Relaxed surfaces of Ta3PdGa2C (Fd-3m)

Miller indices refer to the conventional cell with roughly a = 11.7 Å. A slab's termination, or an adsorbate's site, needn't be the most stable one. Unless it was free, the lattice is the bulk crystal's, which may come from another functional.

A (211) slab (20 C, 40 Ga, 20 Pd and 60 Ta atoms), relaxed in r2SCAN with the first 52 atoms held:
140
Lattice="8.2943 0 0 0 20.3167 0 0 0 26.8717" pbc="T T F"
Ta 4.714 1.309 11.369
Ta 7.728 1.309 11.369
Ga 4.806 8.196 11.422
Ga 7.636 8.196 11.422
Ta 4.714 16.547 11.369
Ta 7.728 16.547 11.369
Ga 2.074 14.969 11.478
Ta 2.074 3.002 11.585
Ta 2.074 8.081 11.585
Pd 2.074 0 12.239
C 6.221 0 12.239
Ga 6.221 5.886 12.239
C 2.074 10.158 12.239
Pd 6.221 10.158 12.239
Ga 6.221 14.431 12.239
Ta 2.074 12.235 12.893
Ta 2.074 17.315 12.893
Ga 2.074 5.348 12.999
Ta 4.714 3.77 13.109
Ta 7.728 3.77 13.109
Ga 4.806 12.12 13.056
Ga 7.636 12.12 13.056
Ta 4.714 19.008 13.109
Ta 7.728 19.008 13.109
Pd 0 6.772 13.436
Pd 4.147 6.772 13.436
C 0 16.931 13.436
C 4.147 16.931 13.436
Ga 0.659 1.424 13.816
Ga 3.489 1.424 13.816
Ta 0.566 9.774 13.763
Ta 3.581 9.774 13.763
Ta 0.566 14.853 13.763
Ta 3.581 14.853 13.763
Ga 6.221 8.196 13.873
Ta 6.221 1.309 13.979
Ta 6.221 16.547 13.979
Pd 2.074 3.386 14.633
C 6.221 3.386 14.633
Ga 2.074 7.659 14.633
C 2.074 13.544 14.633
Pd 6.221 13.544 14.633
Ga 2.074 19.43 14.633
Ta 6.221 5.463 15.287
Ta 6.221 10.542 15.287
Ga 0.659 5.348 15.45
Ga 3.489 5.348 15.45
Ga 6.221 18.893 15.394
Ta 0.566 12.235 15.503
Ta 3.581 12.235 15.503
Ta 0.566 17.315 15.503
Ta 3.581 17.315 15.503
Ga 6.221 19.376 7.586
C 2.074 3.518 7.742
Pd 6.221 3.699 7.834
Ga 4.769 5.713 8.053
Ga 7.672 5.713 8.053
Ga 2.074 18.896 8.143
Ta 2.074 5.504 8.183
Ta 2.074 10.367 8.369
C 4.244 10.107 8.492
C 8.198 10.107 8.492
Ta 4.772 12.154 8.537
Ta 7.669 12.154 8.537
Ta 4.667 17.432 8.555
Ta 7.775 17.432 8.555
Ga 0.556 14.897 8.823
Ga 3.591 14.897 8.823
Pd 4.194 20.296 8.777
Pd 8.248 20.296 8.777
Ga 6.221 1.453 8.9
Ta 0.532 3.056 8.958
Ta 3.615 3.056 8.958
Ta 0.539 8.099 9.024
Ta 3.608 8.099 9.024
Ta 6.221 9.728 9.323
Ta 6.221 14.692 9.344
Ga 2.074 12.788 9.478
Ga 2.074 0.89 9.793
C 2.074 6.804 9.846
Pd 6.221 6.84 9.779
Pd 2.074 16.818 9.755
C 6.221 16.838 9.839
Ta 6.221 3.78 10.502
Ta 6.221 18.946 10.556
Ta 0.549 5.481 10.701
Ta 3.598 5.481 10.701
Ta 0.551 10.615 10.718
Ta 3.596 10.615 10.718
Ga 6.221 12.123 10.703
Ga 0.694 18.844 10.683
Ga 3.453 18.844 10.683
C 0 3.391 11.013
C 4.147 3.391 11.013
Pd 0.055 13.552 11.07
Pd 4.092 13.552 11.07
C 0.004 10.152 15.827
C 4.143 10.152 15.827
Pd 0.029 20.275 15.866
Pd 4.118 20.275 15.866
Ta 4.668 2.985 16.116
Ta 7.774 2.985 16.116
Ta 4.679 8.033 16.088
Ta 7.762 8.033 16.088
Ga 2.074 1.443 16.229
Ga 4.828 14.992 16.216
Ga 7.614 14.992 16.216
Ta 2.074 14.895 16.31
Ta 2.074 9.74 16.414
Ga 6.221 0.874 16.934
C 6.221 6.782 17.007
C 2.074 17 16.99
Pd 2.074 6.707 17.145
Ga 6.221 12.649 17.093
Pd 6.221 16.997 17.073
Ta 2.074 3.795 17.564
Ta 4.707 5.481 17.849
Ta 7.735 5.481 17.849
Ta 4.747 10.444 17.824
Ta 7.695 10.444 17.824
Ta 2.074 19.042 17.889
Ga 2.074 11.912 18.002
Pd 0.061 13.487 18.109
Pd 4.086 13.487 18.109
Ga 4.791 18.918 18.079
Ga 7.651 18.918 18.079
Ta 0.586 16.415 18.346
Ta 3.561 16.415 18.346
Ta 0.506 1.377 18.429
Ta 3.642 1.377 18.429
C 0.076 3.483 18.363
C 4.071 3.483 18.363
Ta 6.221 3.125 18.516
Ta 6.221 8.132 18.596
Ga 0.644 8.112 18.689
Ga 3.503 8.112 18.689
Ga 6.221 14.96 18.729
C 2.074 0.336 19.17
Pd 6.221 0.427 19.328
Ga 2.074 14.366 19.271

A (111) slab (8 C, 16 Ga, 8 Pd and 24 Ta atoms), relaxed in r2SCAN with the first 18 atoms held:
56
Lattice="8.2943 0 0 -4.1471 7.183 0 0 0 28.4445" pbc="T T F"
Ga -0.659 2.014 12.798
Ga 4.806 2.014 12.798
Ga 2.074 6.746 12.798
Ta 2.074 1.851 12.913
Ta 0.566 4.462 12.913
Ta 3.581 4.462 12.913
Ga -2.074 5.986 13.336
Pd 0 0 14.222
Pd 4.147 0 14.222
Pd -2.074 3.592 14.222
C 2.074 3.592 14.222
Ga 6.221 1.197 15.109
Ta 0.566 2.721 15.531
Ta 3.581 2.721 15.531
Ta 2.074 5.332 15.531
Ga 2.074 0.437 15.646
Ga -0.659 5.169 15.646
Ga 4.806 5.169 15.646
C -2.074 5.986 7.757
Ga 2.074 3.592 8.407
Ga 4.893 0.43 8.8
Ga 7.549 0.43 8.8
Ga 6.221 2.731 8.8
Ta 2.074 0.503 8.857
Ta -0.601 5.136 8.857
Ta 4.748 5.136 8.857
Ta 0.541 2.706 10.419
Ta 3.607 2.706 10.419
Ta 2.074 5.362 10.419
C 2.074 1.19 10.86
Pd 6.221 1.197 10.9
C -0.006 4.792 10.86
C 4.153 4.792 10.86
Ta -2.074 4.192 11.226
Ta -3.628 6.883 11.226
Ta -0.52 6.883 11.226
Ta 4.665 0.299 17.163
Ta 7.776 0.299 17.163
Ta 6.221 2.993 17.163
C -0.009 2.389 17.599
C 4.156 2.389 17.599
Pd -2.074 5.986 17.624
C 2.074 5.996 17.599
Ta 2.074 1.846 18
Ta 0.562 4.464 18
Ta 3.585 4.464 18
Ta -0.629 2.031 19.57
Ta 4.776 2.031 19.57
Ga -2.074 4.354 19.648
Ta 2.074 6.712 19.57
Ga -3.487 6.802 19.648
Ga -0.66 6.802 19.648
Ga 2.074 3.592 20.164
Pd 2.074 1.284 20.789
Pd 0.076 4.745 20.789
Pd 4.072 4.745 20.789

A (110) slab (12 C, 24 Ga, 12 Pd and 36 Ta atoms), relaxed in r2SCAN with the first 28 atoms held:
84
Lattice="8.2943 0 0 0 11.7298 0 0 0 25.9264" pbc="T T F"
C 0 0 11.597
C 4.147 0 11.597
Ta 2.074 0.665 11.597
Ga 0.659 3.398 11.597
Ga 3.489 3.398 11.597
Ta 6.221 3.598 11.597
Pd 0 5.865 11.597
Pd 4.147 5.865 11.597
Ta 2.074 8.132 11.597
Ga 4.806 8.332 11.597
Ga 7.636 8.332 11.597
Ta 6.221 11.065 11.597
Ga 2.074 5.399 13.012
Ga 6.221 6.331 13.012
Ta 4.714 1.466 13.104
Ta 7.728 1.466 13.104
Ta 0.566 10.264 13.104
Ta 3.581 10.264 13.104
Pd 2.074 2.932 13.671
C 6.221 2.932 13.671
C 2.074 8.797 13.671
Pd 6.221 8.797 13.671
Ta 4.714 4.399 14.237
Ta 7.728 4.399 14.237
Ta 0.566 7.331 14.237
Ta 3.581 7.331 14.237
Ga 2.074 0.466 14.329
Ga 6.221 11.264 14.329
Ga 0.716 2.485 7.31
Ga 3.431 2.485 7.31
Ga 4.863 9.245 7.31
Ga 7.578 9.245 7.31
C 0 5.865 7.451
C 4.147 5.865 7.451
Pd 0 0 7.575
Pd 4.147 0 7.575
Ta 2.074 5.163 7.561
Ta 6.221 6.567 7.561
Ta 6.221 2.102 7.686
Ta 2.074 9.628 7.686
Ga 2.074 0.512 8.82
Ta 4.702 4.392 8.845
Ta 7.74 4.392 8.845
Ta 0.555 7.337 8.845
Ta 3.593 7.337 8.845
Ga 6.221 11.218 8.82
Pd 2.074 2.92 9.572
C 6.221 2.94 9.566
C 2.074 8.79 9.566
Pd 6.221 8.81 9.572
Ta 4.69 1.451 10.065
Ta 7.751 1.451 10.065
Ta 0.543 10.279 10.065
Ta 3.604 10.279 10.065
Ga 2.074 5.427 10.184
Ga 6.221 6.303 10.184
Pd 0 0 15.668
Pd 4.147 0 15.668
Ta 6.221 2.177 15.731
Ta 2.074 5.188 15.739
Ta 6.221 6.542 15.739
Ta 2.074 9.553 15.731
Ga 0.673 2.463 15.761
Ga 3.474 2.463 15.761
C 0 5.865 15.786
C 4.147 5.865 15.786
Ga 4.82 9.267 15.761
Ga 7.621 9.267 15.761
Ta 4.773 4.358 17.272
Ta 7.669 4.358 17.272
Ta 0.626 7.372 17.272
Ta 3.522 7.372 17.272
Pd 2.074 2.984 17.823
Pd 6.221 8.746 17.823
Ta 4.592 1.462 18.042
Ta 7.849 1.462 18.042
C 6.221 2.845 17.954
C 2.074 8.885 17.954
Ta 0.445 10.268 18.042
Ta 3.702 10.268 18.042
Ga 2.074 5.345 18.463
Ga 6.221 6.384 18.463
Ga 2.074 0.622 18.669
Ga 6.221 11.108 18.669

A (100) slab (8 C, 16 Ga, 8 Pd and 24 Ta atoms), relaxed in r2SCAN:
56
Lattice="8.2943 0 0 0 8.2943 0 0 0 26.6298" pbc="T T F"
Ta 4.675 2.352 7.819
Ta 7.767 5.942 7.819
Ga 0.683 0.07 8.255
Ga 3.464 8.225 8.255
Ta 6.221 0 8.616
C 6.315 2.133 8.925
C 6.126 6.161 8.925
Pd 2.152 1.998 8.988
Pd 1.995 6.297 8.988
Ga 0.633 4.013 9.226
Ga 3.514 4.281 9.226
Ta 6.221 4.147 9.667
Ta 7.803 1.6 10.349
Ta 4.639 6.694 10.349
Ta 4.63 1.524 10.413
Ta 7.811 6.77 10.413
Ta 2.074 0 11.236
Ga 2.067 2.748 11.377
Ga 2.08 5.547 11.377
C 0.013 0.046 11.843
C 4.134 8.249 11.843
Pd 4.121 4.137 11.89
Pd 0.026 4.157 11.89
Ga 6.226 2.738 12.282
Ga 6.215 5.556 12.282
Ta 6.221 0 12.44
Ta 0.553 1.532 13.326
Ta 3.605 1.521 13.304
Ta 0.542 6.773 13.304
Ta 3.594 6.763 13.326
Ta 2.074 4.147 14.19
Ga 4.812 4.142 14.348
Ga 7.63 4.152 14.348
Pd 6.231 2.047 14.74
Pd 6.21 6.247 14.74
C 2.119 2.06 14.786
C 2.028 6.234 14.786
Ga 4.821 0.006 15.253
Ga 7.62 8.288 15.253
Ta 2.074 0 15.394
Ta 0.549 2.556 16.217
Ta 3.598 5.738 16.217
Ta 3.673 2.565 16.281
Ta 0.474 5.729 16.281
Ta 6.221 4.147 16.963
Ga 6.087 1.441 17.404
Ga 6.354 6.854 17.404
Pd 0.076 0.079 17.642
Pd 4.071 8.215 17.642
C 4.206 4.052 17.705
C 8.235 4.242 17.705
Ta 2.074 4.147 18.014
Ga 2.143 1.39 18.375
Ga 2.004 6.904 18.375
Ta 8.016 2.601 18.81
Ta 4.426 5.693 18.81

A (111) slab (8 C, 16 Ga, 8 Pd and 24 Ta atoms), relaxed in r2SCAN with the first 21 atoms held:
56
Lattice="8.2943 0 0 -4.1471 7.183 0 0 0 27.558" pbc="T T F"
Ta 2.074 1.851 11.22
Ta 0.566 4.462 11.22
Ta 3.581 4.462 11.22
Ga -2.074 4.352 12.798
Ga -3.489 6.803 12.798
Ga -0.659 6.803 12.798
Ta -0.566 2.067 12.913
Ta 4.714 2.067 12.913
Ta 2.074 6.64 12.913
Ga 2.074 3.592 13.336
Pd 2.074 1.197 14.222
C 6.221 1.197 14.222
Pd 0 4.789 14.222
Pd 4.147 4.789 14.222
Ga -2.074 5.986 15.109
Ta 4.714 0.327 15.531
Ta 7.728 0.327 15.531
Ta 6.221 2.937 15.531
Ga 0.659 2.775 15.646
Ga 3.489 2.775 15.646
Ga 2.074 5.225 15.646
Pd 4.214 0.039 7.677
Pd 8.227 0.039 7.677
Pd 6.221 3.514 7.677
C 2.074 3.592 7.749
Ga 6.221 1.197 8.296
Ta 0.564 2.72 8.764
Ta 3.584 2.72 8.764
Ta 2.074 5.335 8.764
Ga 2.074 0.398 8.852
Ga -0.692 5.188 8.852
Ga 4.839 5.188 8.852
Ta 4.704 0.322 10.475
Ta 7.737 0.322 10.475
Ta 6.221 2.948 10.475
C 0.004 2.397 10.815
C 4.143 2.397 10.815
C 2.074 5.982 10.815
Pd -2.074 5.986 10.856
Ta 2.074 0.625 17.174
Ta -0.495 5.075 17.174
Ta 4.642 5.075 17.174
C -2.074 3.609 17.576
Pd 2.074 3.592 17.607
C -4.132 7.174 17.576
C -0.016 7.174 17.576
Ta -0.565 2.068 18.014
Ta 4.712 2.068 18.014
Ta 2.074 6.639 18.014
Ta -2.074 4.378 19.539
Ta -3.466 6.79 19.539
Ta -0.681 6.79 19.539
Ga 2.074 2.01 19.724
Ga 0.704 4.382 19.724
Ga 3.443 4.382 19.724
Ga 6.221 1.197 20.041

A (211) slab (20 C, 40 Ga, 20 Pd and 60 Ta atoms), relaxed in r2SCAN with the first 47 atoms held:
140
Lattice="8.2943 0 0 0 20.3167 0 0 0 26.2177" pbc="T T F"
Pd 0 0 11.042
Pd 4.147 0 11.042
C 0 10.158 11.042
C 4.147 10.158 11.042
Ta 0.566 3.002 11.369
Ta 3.581 3.002 11.369
Ta 0.566 8.081 11.369
Ta 3.581 8.081 11.369
Ga 0.659 14.969 11.422
Ga 3.489 14.969 11.422
Ga 6.221 1.424 11.478
Ta 6.221 9.774 11.585
Ta 6.221 14.853 11.585
Ga 2.074 0.886 12.239
C 2.074 6.772 12.239
Pd 6.221 6.772 12.239
Ga 2.074 12.658 12.239
Pd 2.074 16.931 12.239
C 6.221 16.931 12.239
Ta 6.221 3.77 12.893
Ta 6.221 19.008 12.893
Ga 6.221 12.12 12.999
Ta 0.566 5.463 13.109
Ta 3.581 5.463 13.109
Ta 0.566 10.542 13.109
Ta 3.581 10.542 13.109
Ga 0.659 18.893 13.056
Ga 3.489 18.893 13.056
C 0 3.386 13.436
C 4.147 3.386 13.436
Pd 0 13.544 13.436
Pd 4.147 13.544 13.436
Ta 4.714 1.309 13.763
Ta 7.728 1.309 13.763
Ga 4.806 8.196 13.816
Ga 7.636 8.196 13.816
Ta 4.714 16.547 13.763
Ta 7.728 16.547 13.763
Ga 2.074 14.969 13.873
Ta 2.074 3.002 13.979
Ta 2.074 8.081 13.979
Pd 2.074 0 14.633
C 6.221 0 14.633
Ga 6.221 5.886 14.633
C 2.074 10.158 14.633
Pd 6.221 10.158 14.633
Ga 6.221 14.431 14.633
Pd 6.221 19.892 7.544
Ga 2.074 5.886 7.57
Ga 2.074 14.429 7.583
C 2.074 20.018 7.666
C 6.221 10.242 7.766
Pd 2.074 10.369 7.796
Ga 0.618 12.4 8.005
Ga 3.529 12.4 8.005
Ga 6.221 5.333 8.143
Ta 6.221 12.216 8.228
Ta 6.221 17.198 8.351
Ta 0.514 18.992 8.444
Ta 3.633 18.992 8.444
Ta 0.583 3.876 8.527
Ta 3.564 3.876 8.527
C 0.044 16.917 8.522
C 4.103 16.917 8.522
Ga 4.792 1.386 8.825
Ga 7.65 1.386 8.825
Pd 0.031 6.756 8.753
Pd 4.116 6.756 8.753
Ta 2.074 1.288 8.969
Ga 2.074 8.197 8.955
Ta 4.675 9.817 8.981
Ta 7.767 9.817 8.981
Ta 4.661 14.867 8.971
Ta 7.78 14.867 8.971
Ta 2.074 16.587 9.262
Pd 6.221 3.308 9.797
Ga 6.221 7.653 9.807
C 6.221 13.597 9.823
C 2.074 3.322 9.893
Ga 6.221 19.439 9.935
Pd 2.074 13.483 9.951
Ta 2.074 5.441 10.547
Ta 2.074 10.554 10.505
Ga 2.074 18.888 10.645
Ga 4.832 5.307 10.674
Ga 7.61 5.307 10.674
Ta 4.663 12.267 10.675
Ta 7.779 12.267 10.675
Ta 4.669 17.326 10.765
Ta 7.772 17.326 10.765
Ta 2.074 12.237 15.24
Ta 2.074 17.381 15.212
Ga 2.074 5.361 15.402
Ta 4.703 3.799 15.525
Ta 7.738 3.799 15.525
Ga 4.804 12.108 15.462
Ga 7.638 12.108 15.462
Ta 4.743 18.993 15.552
Ta 7.698 18.993 15.552
Pd 0.048 6.769 15.814
Pd 4.099 6.769 15.814
C 0.013 16.919 15.82
C 4.134 16.919 15.82
Ta 0.527 14.8 16.079
Ta 3.62 14.8 16.079
Ga 0.714 1.465 16.219
Ga 3.433 1.465 16.219
Ga 6.221 8.197 16.179
Ta 0.55 9.71 16.155
Ta 3.597 9.71 16.155
Ta 6.221 1.394 16.303
Ta 6.221 16.52 16.392
C 6.221 3.477 17.018
C 2.074 13.535 16.983
Pd 2.074 3.506 17.077
Pd 6.221 13.498 17.139
Ga 2.074 19.481 17.289
Ga 2.074 7.546 17.379
Ta 6.221 5.616 17.557
Ta 6.221 10.606 17.555
Ta 0.55 12.265 17.847
Ta 3.597 12.265 17.847
Ta 0.656 17.213 17.806
Ta 3.491 17.213 17.806
Ga 6.221 18.66 18.007
Pd 4.38 0.056 18.069
Pd 8.061 0.056 18.069
Ga 0.568 5.409 18.063
Ga 3.579 5.409 18.063
Ta 4.725 2.871 18.329
Ta 7.716 2.871 18.329
Ta 4.774 8.187 18.347
Ta 7.667 8.187 18.347
C 4.24 10.242 18.38
C 8.201 10.242 18.38
Ta 2.074 9.975 18.5
Ta 2.074 14.881 18.586
Ga 4.772 14.881 18.682
Ga 7.67 14.881 18.682
Ga 2.074 1.502 18.816

A (311) slab (12 C, 24 Ga, 12 Pd and 36 Ta atoms), relaxed in r2SCAN with the first 38 atoms held:
84
Lattice="8.2943 0 0 -4.1471 13.7545 0 0 0 26.1117" pbc="T T F"
C 0 3.751 10.987
C 4.147 3.751 10.987
Pd -2.074 10.628 10.987
C 2.074 10.628 10.987
Ta 2.074 12.788 11.269
Ga -3.489 12.703 11.45
Ga -0.659 12.703 11.45
Ta 2.074 3.468 11.588
Ta 4.714 1.763 11.67
Ta 7.728 1.763 11.67
Ga 6.221 6.421 11.73
Ga 2.074 6.024 12.573
Ta 0.566 10.516 12.554
Ta 3.581 10.516 12.554
Pd 2.074 0.625 12.755
C 6.221 0.625 12.755
Pd 0 7.502 12.755
Pd 4.147 7.502 12.755
Ga -2.074 8.981 12.937
Ta -0.566 4.489 12.956
Ta 4.714 4.489 12.956
Ga 2.074 8.584 13.78
Ta 0.566 13.242 13.84
Ta 3.581 13.242 13.84
Ta -2.074 11.537 13.922
Ga 0.659 2.302 14.06
Ga 3.489 2.302 14.06
Ta 6.221 2.217 14.241
Pd 2.074 4.376 14.523
C 6.221 4.376 14.523
C 0 11.254 14.523
C 4.147 11.254 14.523
Ta 6.221 6.536 14.806
Ga 0.659 6.451 14.986
Ga 3.489 6.451 14.986
Ta 2.074 10.97 15.125
Ta -0.566 9.265 15.207
Ta 4.714 9.265 15.207
Ga -0.552 5.514 7.616
Ga 4.699 5.514 7.616
Pd 6.221 3.527 7.786
Ta 2.074 5.35 7.919
Ta 0.71 8.026 8.272
Ta 3.437 8.026 8.272
Ga 2.074 12.737 8.262
Ga -2.074 12.221 8.937
Ta 0.573 3.182 9.053
Ta 3.574 3.182 9.053
Ga 6.221 1.492 9.209
Pd 6.221 6.749 9.227
Pd 0.038 13.739 9.281
Pd 4.109 13.739 9.281
C 2.074 6.859 9.365
Ta 0.611 10.791 9.449
Ta 3.536 10.791 9.449
Ga 2.074 1.108 10.111
Ta 6.221 4.007 10.425
Ta 0.499 5.813 10.368
Ta 3.648 5.813 10.368
Ga -0.698 8.568 10.452
Ga 4.845 8.568 10.452
Ta 2.074 8.464 10.823
Ga 2.074 0.199 15.281
Ta -0.475 4.154 16.106
Ta 4.622 4.154 16.106
Pd -0.078 1.188 16.189
Pd 4.225 1.188 16.189
C -2.074 8.154 16.285
Pd 2.074 8.058 16.4
Ga 2.074 13.378 16.36
Ta -3.599 11.968 16.465
Ta -0.548 11.968 16.465
Ga 2.074 2.667 16.572
Ta 2.074 5.387 17.248
Ga 6.221 2.224 17.283
Ta -0.554 7.07 17.31
Ta 4.701 7.07 17.31
Ga 0.682 9.715 17.671
Ga 3.465 9.715 17.671
Ta -2.074 9.757 17.701
C -2.074 11.777 17.785
C 0.036 5.165 17.973
C 4.111 5.165 17.973
Ta 6.221 4.833 18.298

A (100) slab (8 C, 16 Ga, 8 Pd and 24 Ta atoms), relaxed in r2SCAN with the first 21 atoms held:
56
Lattice="8.2943 0 0 0 8.2943 0 0 0 25.8288" pbc="T T F"
Ta 6.221 4.147 11.183
Ga 6.221 1.415 11.383
Ga 6.221 6.879 11.383
Pd 0 0 11.849
Pd 4.147 0 11.849
C 0 4.147 11.849
C 4.147 4.147 11.849
Ga 2.074 1.415 12.314
Ga 2.074 6.879 12.314
Ta 2.074 4.147 12.514
Ta 4.714 2.64 13.315
Ta 7.728 2.64 13.315
Ta 4.714 5.654 13.315
Ta 7.728 5.654 13.315
Ta 6.221 0 14.116
Ga 0.659 0 14.315
Ga 3.489 0 14.315
Pd 2.074 2.074 14.781
C 6.221 2.074 14.781
Pd 2.074 6.221 14.781
C 6.221 6.221 14.781
Ta 0.698 1.47 7.567
Ta 3.449 1.47 7.567
Ta 0.698 6.824 7.567
Ta 3.449 6.824 7.567
Ga 4.784 4.147 8.075
Ga 7.658 4.147 8.075
Ta 2.074 4.147 8.339
Pd 6.221 2.207 8.935
Pd 6.221 6.087 8.935
C 2.074 2.075 9.013
C 2.074 6.219 9.013
Ga 4.88 0 9.298
Ga 7.562 0 9.298
Ta 2.074 0 9.736
Ta 0.515 2.645 10.367
Ta 3.632 2.645 10.367
Ta 0.515 5.65 10.367
Ta 3.632 5.65 10.367
Ga 0.695 4.147 15.188
Ga 3.452 4.147 15.188
Ta 6.221 4.147 15.385
Ta 4.626 1.599 16.27
Ta 7.815 1.599 16.27
Ta 4.626 6.695 16.27
Ta 7.815 6.695 16.27
Ta 2.074 0 16.847
Ga 2.074 2.75 17.342
Ga 2.074 5.544 17.342
Pd 4.208 4.147 17.54
Pd 8.234 4.147 17.54
C 0.002 0 17.551
C 4.145 0 17.551
Ta 6.221 0 18.055
Ga 6.221 2.799 18.209
Ga 6.221 5.496 18.209
